Relaxed structures: Fd-3m MgSc2S4(100) on I-4 Cu2ZnSnS4(100)

2 cells of MgSc2S4(100) on 2 of Cu2ZnSnS4(100), with [010] along [001]; the film is strained by +1.5% and +1.3% in the plane and −1.6% along its normal. The learned potential PET-MAD placed the film on the substrate, for up to three pairs of terminations. DFT then relaxed up to 6 Å on each side of the interface, with the rest of the substrate held and the rest of the film rigid, and the same atoms of each slab alone.

The interface (36 Cu, 14 Mg, 128 S, 28 Sc, 18 Sn and 18 Zn atoms), relaxed in r2SCAN+rVV10:
242
Lattice="0 10.7689 0 -10.7916 0 0 0 0 56" pbc="T T F"
S -8.949 4.797 6.566
S -3.553 4.797 6.566
S -7.422 6.274 6.669
S -2.027 6.274 6.669
Sn -8.668 8.341 7.78
Sn -3.272 8.341 7.78
Zn -5.405 5.524 7.955
Zn -0.009 5.524 7.955
Cu -8.528 3.329 8.155
Cu -3.132 3.329 8.155
Cu -10.445 10.395 8.545
Cu -5.049 10.395 8.545
S -9.293 1.409 9.088
S -3.897 1.409 9.088
S -6.723 4.079 9.241
S -1.327 4.079 9.241
S -6.783 9.297 9.253
S -1.387 9.297 9.253
S -9.54 6.74 9.464
S -4.144 6.74 9.464
Sn -10.755 2.68 10.643
Sn -5.36 2.68 10.643
Cu -8.086 5.37 10.559
Cu -2.69 5.37 10.559
Zn -8.018 10.751 10.552
Zn -2.622 10.751 10.552
Cu -5.447 8.118 10.706
Cu -0.051 8.118 10.706
S -6.726 6.667 11.91
S -1.33 6.667 11.91
S -9.498 9.521 11.921
S -4.102 9.521 11.921
S -6.78 1.289 12.036
S -1.385 1.289 12.036
S -9.333 4.083 12.019
S -3.938 4.083 12.019
Cu -5.396 0 13.316
Cu 0 0 13.316
Cu -8.094 2.692 13.316
Cu -2.698 2.692 13.316
Zn -5.396 5.385 13.316
Zn 0 5.385 13.316
Sn -8.094 8.077 13.316
Sn -2.698 8.077 13.316
S -9.399 1.3 14.586
S -4.003 1.3 14.586
S -6.823 4.085 14.621
S -1.428 4.085 14.621
S -9.486 6.684 14.743
S -4.091 6.684 14.743
S -6.666 9.469 14.709
S -1.27 9.469 14.709
Zn -8.094 0 16.014
Zn -2.698 0 16.014
Sn -5.396 2.692 16.014
Sn 0 2.692 16.014
Cu -8.094 5.385 16.014
Cu -2.698 5.385 16.014
Cu -5.396 8.077 16.014
Cu 0 8.077 16.014
S -6.701 6.684 17.284
S -1.305 6.684 17.284
S -9.521 9.469 17.319
S -4.125 9.469 17.319
S -6.789 1.3 17.441
S -1.393 1.3 17.441
S -9.364 4.085 17.407
S -3.968 4.085 17.407
Cu -5.396 0 18.712
Cu 0 0 18.712
Cu -8.094 2.692 18.712
Cu -2.698 2.692 18.712
Zn -5.396 5.385 18.712
Zn 0 5.385 18.712
Sn -8.094 8.077 18.712
Sn -2.698 8.077 18.712
S -9.399 1.3 19.982
S -4.003 1.3 19.982
S -6.823 4.085 20.017
S -1.428 4.085 20.017
S -9.486 6.684 20.139
S -4.091 6.684 20.139
S -6.666 9.469 20.104
S -1.27 9.469 20.104
Zn -8.094 0 21.41
Zn -2.698 0 21.41
Sn -5.396 2.692 21.41
Sn 0 2.692 21.41
Cu -8.094 5.385 21.41
Cu -2.698 5.385 21.41
Cu -5.396 8.077 21.41
Cu 0 8.077 21.41
S -6.701 6.684 22.68
S -1.305 6.684 22.68
S -9.521 9.469 22.715
S -4.125 9.469 22.715
S -6.789 1.3 22.837
S -1.393 1.3 22.837
S -9.364 4.085 22.802
S -3.968 4.085 22.802
Cu -5.396 0 24.107
Cu 0 0 24.107
Cu -8.094 2.692 24.107
Cu -2.698 2.692 24.107
Zn -5.396 5.385 24.107
Zn 0 5.385 24.107
Sn -8.094 8.077 24.107
Sn -2.698 8.077 24.107
S -4.027 1.299 25.339
S -9.356 1.259 25.38
S -6.867 4.126 25.408
S -1.436 4.11 25.41
S -4.147 6.719 25.53
S -6.691 9.476 25.538
S -1.251 9.451 25.467
S -9.479 6.696 25.558
Sn -5.516 2.614 26.731
Sn -10.739 2.713 26.729
Zn -2.808 10.64 26.708
Cu -2.754 5.433 26.821
Cu -8.06 5.42 26.904
Cu -10.736 8.142 26.865
Cu -5.414 8.103 26.928
Zn -8.205 10.648 26.937
S -1.368 1.194 27.979
S -1.442 6.854 28.011
S -3.932 3.901 28.066
S -9.357 4.083 28.228
S -6.82 6.806 28.201
S -4.066 9.438 28.186
S -6.867 1.313 28.278
S -9.396 9.278 28.329
Zn -4.799 5.919 28.549
Zn -10.669 5.725 29.188
Cu -10.768 10.762 29.169
Cu -2.613 2.341 29.33
Cu -7.613 3.185 29.294
Cu -5.366 0.043 29.458
Sn -2.333 8.475 29.785
S -1.591 4.266 30.155
S -4.114 1.491 30.776
S -4.143 6.639 30.756
Sn -6.848 6.817 30.806
S -6.724 9.431 30.825
S -6.557 4.239 30.914
S -9.518 6.742 30.93
Sc -9.228 9.323 30.94
Sc -3.868 3.932 31.172
S -10.784 0.371 31.349
S -1.356 3.396 32.044
Mg -5.341 0.08 32.338
Mg -0.023 5.373 32.592
S -6.626 6.707 33.391
S -6.901 1.491 33.542
Sc -6.734 4.048 33.539
S -1.468 7.04 33.527
S -3.81 9.412 33.535
Sc -1.196 9.698 33.54
Sc -9.552 1.311 33.554
S -9.238 3.905 33.634
Sc -4.014 6.853 33.561
S -9.411 9.456 33.565
S -4.206 4.283 33.653
S -1.147 1.262 34.236
Mg -7.99 8.091 34.922
Mg -2.724 2.861 34.976
Sc -6.709 1.4 36.143
S -6.792 4.012 36.106
Sc -1.294 6.821 36.14
S -3.923 6.919 36.078
S -1.385 9.343 36.133
S -4.144 1.314 36.21
S -9.231 1.482 36.153
Sc -9.375 4.059 36.176
S -1.179 4.266 36.208
S -9.496 6.658 36.19
Sc -3.957 9.519 36.153
S -6.544 9.581 36.194
Mg -10.748 0.075 37.453
Mg -5.353 5.46 37.453
S -6.609 1.318 38.718
S -9.495 4.215 38.716
S -1.213 6.702 38.718
S -4.099 9.6 38.716
Sc -4.005 1.419 38.761
S -1.401 1.523 38.806
S -3.909 4.009 38.805
Sc -1.307 4.111 38.762
Sc -9.401 6.803 38.761
S -6.797 6.908 38.806
S -9.305 9.393 38.805
Sc -6.703 9.496 38.762
Mg -8.05 2.769 40.07
Mg -2.655 8.154 40.07
S -3.9 1.514 41.331
S -1.412 4.023 41.334
S -9.295 6.899 41.331
S -6.808 9.408 41.334
S -9.507 1.332 41.422
Sc -1.308 1.421 41.379
Sc -4.003 4.115 41.376
S -6.596 4.206 41.422
S -4.111 6.716 41.422
Sc -6.704 6.806 41.379
Sc -9.399 9.499 41.376
S -1.2 9.591 41.422
Mg -5.353 0.075 42.686
Mg -10.748 5.46 42.686
S -4.098 4.23 43.928
S -9.494 9.614 43.928
S -1.155 1.265 43.95
Sc -9.317 1.422 43.986
S -9.219 4.039 43.964
Sc -6.639 4.063 44.001
S -6.551 6.649 43.95
Sc -3.921 6.807 43.986
S -3.824 9.424 43.964
Sc -1.243 9.448 44.001
S -6.742 1.516 44.113
S -1.347 6.9 44.113
Mg -2.817 2.584 45.115
Mg -8.213 7.968 45.115
S -1.186 4.104 46.246
S -6.582 9.488 46.246
Sc -9.386 4.187 46.422
Sc -3.99 9.571 46.422
S -9.304 1.61 46.514
S -3.909 6.994 46.514
S -6.835 4.018 46.654
S -1.439 9.403 46.654
Sc -6.684 1.31 46.851
S -4.01 1.374 46.871
Sc -1.288 6.695 46.851
S -9.406 6.758 46.871
Mg -0.613 0.791 47.487
Mg -6.009 6.176 47.487
Sc -2.192 3.66 48.458
Sc -7.588 9.044 48.458
S -7.107 0.512 49.089
S -1.711 5.897 49.089
S -0.974 1.964 49.456
S -6.369 7.349 49.456

The strained slab of Fd-3m MgSc2S4(100) alone (14 Mg, 56 S and 28 Sc atoms), relaxed in r2SCAN+rVV10:
98
Lattice="0 10.7689 0 -10.7916 0 0 0 0 32" pbc="T T F"
S -1.584 4.394 6.568
S -6.977 9.777 6.569
S -5.263 2.566 7.275
S -10.659 7.952 7.273
Sc -2.924 3.032 7.834
Sc -8.32 8.416 7.834
Mg -5.59 0.208 8.036
Mg -0.197 5.594 8.034
S -1.318 1.357 9.209
S -6.714 6.742 9.209
Sc -6.443 3.802 9.27
Sc -1.047 9.187 9.269
S -9.224 4.032 9.398
S -3.828 9.417 9.399
S -7.02 1.384 9.711
Sc -9.553 1.518 9.724
S -1.624 6.769 9.711
Sc -4.157 6.902 9.724
S -3.956 4.319 9.78
S -9.351 9.703 9.779
Mg -2.468 2.684 11.005
Mg -7.864 8.069 11.005
S -6.74 4.06 11.951
S -1.344 9.445 11.95
Sc -9.318 4.233 12.052
Sc -3.922 9.618 12.052
S -4.119 1.375 12.186
Sc -6.728 1.492 12.178
S -9.36 1.658 12.182
S -1.12 4.271 12.208
S -9.515 6.76 12.186
Sc -1.332 6.877 12.177
S -3.964 7.042 12.182
S -6.516 9.656 12.209
Mg -10.732 0.082 13.441
Mg -5.337 5.467 13.441
S -6.593 1.324 14.705
Sc -3.989 1.425 14.748
Sc -1.291 4.118 14.749
S -9.479 4.222 14.704
S -1.197 6.709 14.705
Sc -9.385 6.81 14.748
Sc -6.687 9.502 14.749
S -4.084 9.606 14.704
S -1.385 1.53 14.794
S -3.894 4.015 14.792
S -6.781 6.915 14.794
S -9.289 9.4 14.792
Mg -8.035 2.776 16.058
Mg -2.639 8.16 16.058
S -3.884 1.521 17.319
S -1.396 4.03 17.321
S -9.279 6.905 17.319
S -6.792 9.415 17.321
S -9.491 1.338 17.409
Sc -1.292 1.428 17.366
Sc -3.988 4.122 17.364
S -6.58 4.213 17.41
S -4.095 6.723 17.409
Sc -6.688 6.812 17.366
Sc -9.383 9.506 17.364
S -1.184 9.597 17.41
Mg -5.337 0.082 18.673
Mg -10.732 5.467 18.673
S -1.139 1.271 19.938
S -4.082 4.236 19.915
S -6.535 6.656 19.938
S -9.478 9.621 19.915
Sc -9.301 1.429 19.974
S -9.203 4.046 19.952
Sc -6.623 4.07 19.989
Sc -3.905 6.814 19.974
S -3.808 9.43 19.952
Sc -1.227 9.455 19.989
S -6.727 1.523 20.101
S -1.331 6.907 20.101
Mg -2.802 2.591 21.102
Mg -8.197 7.975 21.102
S -1.17 4.11 22.233
S -6.566 9.495 22.233
Sc -9.37 4.193 22.41
Sc -3.974 9.578 22.41
S -9.288 1.616 22.502
S -3.893 7.001 22.502
S -6.819 4.025 22.642
S -1.423 9.409 22.642
Sc -6.668 1.317 22.838
Sc -1.272 6.702 22.838
S -3.995 1.381 22.859
S -9.39 6.765 22.859
Mg -0.597 0.798 23.475
Mg -5.993 6.182 23.475
Sc -2.176 3.667 24.445
Sc -7.572 9.051 24.445
S -7.091 0.519 25.076
S -1.695 5.904 25.076
S -0.958 1.971 25.443
S -6.354 7.355 25.443

The interface (36 Cu, 14 Mg, 128 S, 28 Sc, 18 Sn and 18 Zn atoms), relaxed in r2SCAN+rVV10:
242
Lattice="0 10.7689 0 -10.7916 0 0 0 0 57.6" pbc="T T F"
S -6.854 6.584 7.139
S -1.458 6.584 7.139
S -9.363 9.623 7.074
S -3.967 9.623 7.074
Sn -8.13 8.156 8.388
Sn -2.735 8.156 8.388
Zn -5.644 5.97 8.838
Zn -0.248 5.97 8.838
Cu -10.537 10.191 8.781
Cu -5.141 10.191 8.781
Cu -8.105 2.675 9.606
Cu -2.709 2.675 9.606
S -9.551 1.166 9.932
S -4.156 1.166 9.932
S -6.653 4.163 9.984
S -1.258 4.163 9.984
S -9.369 6.748 10.082
S -3.973 6.748 10.082
S -6.733 9.38 10.062
S -1.338 9.38 10.062
Cu -10.773 8.05 11.343
Cu -5.377 8.05 11.343
Sn -10.763 2.676 11.447
Sn -5.367 2.676 11.447
Cu -8.063 5.372 11.359
Cu -2.667 5.372 11.359
Zn -8.083 10.719 11.356
Zn -2.687 10.719 11.356
S -6.69 6.687 12.659
S -1.294 6.687 12.659
S -9.53 9.462 12.697
S -4.134 9.462 12.697
S -6.816 1.28 12.821
S -1.42 1.28 12.821
S -9.329 4.11 12.793
S -3.933 4.11 12.793
Cu -5.396 0 14.085
Cu 0 0 14.085
Cu -8.094 2.692 14.085
Cu -2.698 2.692 14.085
Zn -5.396 5.385 14.085
Zn 0 5.385 14.085
Sn -8.094 8.077 14.085
Sn -2.698 8.077 14.085
S -9.399 1.3 15.355
S -4.003 1.3 15.355
S -6.823 4.085 15.39
S -1.428 4.085 15.39
S -9.486 6.684 15.512
S -4.091 6.684 15.512
S -6.666 9.469 15.478
S -1.27 9.469 15.478
Zn -8.094 0 16.783
Zn -2.698 0 16.783
Sn -5.396 2.692 16.783
Sn 0 2.692 16.783
Cu -8.094 5.385 16.783
Cu -2.698 5.385 16.783
Cu -5.396 8.077 16.783
Cu 0 8.077 16.783
S -6.701 6.684 18.053
S -1.305 6.684 18.053
S -9.521 9.469 18.088
S -4.125 9.469 18.088
S -6.789 1.3 18.21
S -1.393 1.3 18.21
S -9.364 4.085 18.176
S -3.968 4.085 18.176
Cu -5.396 0 19.481
Cu 0 0 19.481
Cu -8.094 2.692 19.481
Cu -2.698 2.692 19.481
Zn -5.396 5.385 19.481
Zn 0 5.385 19.481
Sn -8.094 8.077 19.481
Sn -2.698 8.077 19.481
S -9.399 1.3 20.751
S -4.003 1.3 20.751
S -6.823 4.085 20.786
S -1.428 4.085 20.786
S -9.486 6.684 20.908
S -4.091 6.684 20.908
S -6.666 9.469 20.874
S -1.27 9.469 20.874
Zn -8.094 0 22.179
Zn -2.698 0 22.179
Sn -5.396 2.692 22.179
Sn 0 2.692 22.179
Cu -8.094 5.385 22.179
Cu -2.698 5.385 22.179
Cu -5.396 8.077 22.179
Cu 0 8.077 22.179
S -6.701 6.684 23.449
S -1.305 6.684 23.449
S -9.521 9.469 23.484
S -4.125 9.469 23.484
S -6.789 1.3 23.606
S -1.393 1.3 23.606
S -9.364 4.085 23.572
S -3.968 4.085 23.572
Cu -5.396 0 24.877
Cu 0 0 24.877
Cu -8.094 2.692 24.877
Cu -2.698 2.692 24.877
Zn -5.396 5.385 24.877
Zn 0 5.385 24.877
Sn -8.094 8.077 24.877
Sn -2.698 8.077 24.877
S -9.434 1.382 26.043
S -3.999 1.316 26.156
S -6.796 4.073 26.195
S -1.441 4.11 26.234
S -1.299 9.458 26.248
S -9.448 6.631 26.327
S -4.061 6.665 26.314
S -6.641 9.468 26.262
Zn -8.067 0.131 27.429
Cu -0.153 7.929 27.529
Sn -10.753 2.712 27.577
Sn -5.303 2.766 27.614
Cu -5.351 8.111 27.584
Zn -2.749 10.738 27.576
Cu -8.033 5.281 27.715
Cu -2.68 5.432 27.695
S -9.67 9.692 28.468
S -6.835 1.432 28.949
S -6.517 6.644 28.854
S -4.055 9.4 28.919
S -1.333 1.228 28.98
S -9.458 4.109 29.111
S -3.944 4.133 29.137
S -1.324 6.668 29.074
Sn -8.825 7.525 29.496
Cu -5.886 10.325 29.654
Cu -2.315 2.925 29.952
Cu -7.657 3.244 30.044
Cu -10.669 10.654 30.157
Sn -2.318 8.455 30.543
Zn -0.147 5.3 30.635
Zn -6.035 6.292 31.048
S -7.503 9.553 30.968
S -6.42 4.046 31.712
Sc -3.898 4.258 31.831
S -1.419 3.715 31.85
S -3.857 6.684 31.904
S -9.423 6.139 32.162
S -10.512 0.113 32.319
S -6.762 8.252 32.409
Sc -9.378 8.618 32.535
S -1.083 7.854 33.126
Mg -7.825 4.959 33.466
Mg -1.818 10.13 33.574
S -6.812 1.019 34.387
Sc -1.212 3.789 34.421
S -3.829 4.003 34.387
Sc -9.367 1.001 34.558
S -9.427 3.567 34.639
Sc -3.91 6.633 34.599
S -1.249 6.481 34.742
S -3.953 9.228 34.657
S -1.271 1.328 34.819
S -6.426 6.581 34.754
Sc -6.533 9.34 34.75
S -9.076 9.235 34.947
Mg -5.309 2.426 35.758
Mg -10.608 7.856 36.216
S -1.086 3.876 37.075
S -9.428 1.226 37.188
Sc -9.263 3.787 37.214
S -3.926 6.669 37.165
Sc -3.864 9.287 37.243
S -3.832 1.112 37.299
Sc -1.219 1.282 37.298
S -6.658 3.903 37.268
S -9.101 6.369 37.32
Sc -6.508 6.508 37.275
S -6.423 9.113 37.283
S -1.299 9.415 37.304
Mg -2.531 5.205 38.556
Mg -7.927 10.589 38.556
S -1.276 1.063 39.82
S -9.18 3.96 39.818
S -6.671 6.447 39.82
S -3.784 9.345 39.818
Sc -3.879 1.164 39.863
S -6.483 1.268 39.908
S -3.974 3.754 39.907
Sc -6.577 3.857 39.864
Sc -9.275 6.548 39.863
S -1.087 6.653 39.908
S -9.37 9.138 39.907
Sc -1.181 9.241 39.864
Mg -10.625 2.514 41.172
Mg -5.229 7.899 41.172
S -3.985 1.259 42.433
S -6.472 3.769 42.436
S -9.38 6.644 42.433
S -1.076 9.153 42.436
S -9.169 1.077 42.524
Sc -6.576 1.166 42.481
Sc -3.88 3.86 42.478
S -1.288 3.951 42.524
S -3.773 6.461 42.524
Sc -1.18 6.551 42.481
Sc -9.276 9.244 42.478
S -6.684 9.336 42.524
Mg -7.927 5.205 43.788
Mg -2.531 10.589 43.788
S -3.786 3.975 45.03
S -9.182 9.359 45.03
S -6.729 1.01 45.053
Sc -9.359 1.167 45.088
S -9.456 3.784 45.066
Sc -1.245 3.809 45.103
S -1.333 6.394 45.053
Sc -3.963 6.552 45.088
Sc -6.641 9.193 45.103
S -4.061 9.169 45.066
S -1.142 1.261 45.215
S -6.537 6.646 45.215
Mg -5.066 2.329 46.217
Mg -10.462 7.713 46.217
S -6.698 3.849 47.348
S -1.302 9.233 47.348
Sc -9.29 3.932 47.524
Sc -3.894 9.316 47.524
S -9.371 1.355 47.617
S -3.975 6.739 47.617
S -1.05 3.763 47.756
S -6.445 9.148 47.756
S -3.873 1.119 47.973
Sc -1.2 1.056 47.953
Sc -6.596 6.44 47.953
S -9.269 6.503 47.973
Mg -7.271 0.536 48.59
Mg -1.875 5.921 48.59
Sc -5.692 3.405 49.56
Sc -0.296 8.79 49.56
S -0.777 0.258 50.191
S -6.173 5.642 50.191
S -6.91 1.709 50.558
S -1.515 7.094 50.558
